Relaxed crystal structures

Y3FeC (Cmcm), relaxed in PBEsol:
{"group": "Cmcm", "cell": {"a": 3.576, "b": 12.261, "c": 9.185}, "sites": [["Y", "4c", 0, 0.0779, 0.25], ["Y", "8f", 0, 0.368, 0.0568], ["Fe", "4c", 0, 0.7465, 0.25], ["C", "4a", 0, 0, 0]]}

ScFe3C (Pm-3m), relaxed in r2SCAN:
{"group": "Pm-3m", "cell": {"a": 3.915}, "sites": [["Fe", "3c", 0, 0.5, 0.5], ["Sc", "1a", 0, 0, 0], ["C", "1b", 0.5, 0.5, 0.5]]}

Cr3CP (Cmcm), relaxed in r2SCAN:
{"group": "Cmcm", "cell": {"a": 2.995, "b": 10.325, "c": 7.293}, "sites": [["Cr", "4c", 0, 0.0545, 0.25], ["Cr", "8f", 0, 0.3648, 0.0608], ["P", "4c", 0, 0.7335, 0.25], ["C", "4a", 0, 0, 0]]}

LiCo3C (Pm-3m), relaxed in PBEsol:
{"group": "Pm-3m", "cell": {"a": 3.676}, "sites": [["Co", "3c", 0, 0.5, 0.5], ["Li", "1a", 0, 0, 0], ["C", "1b", 0.5, 0.5, 0.5]]}
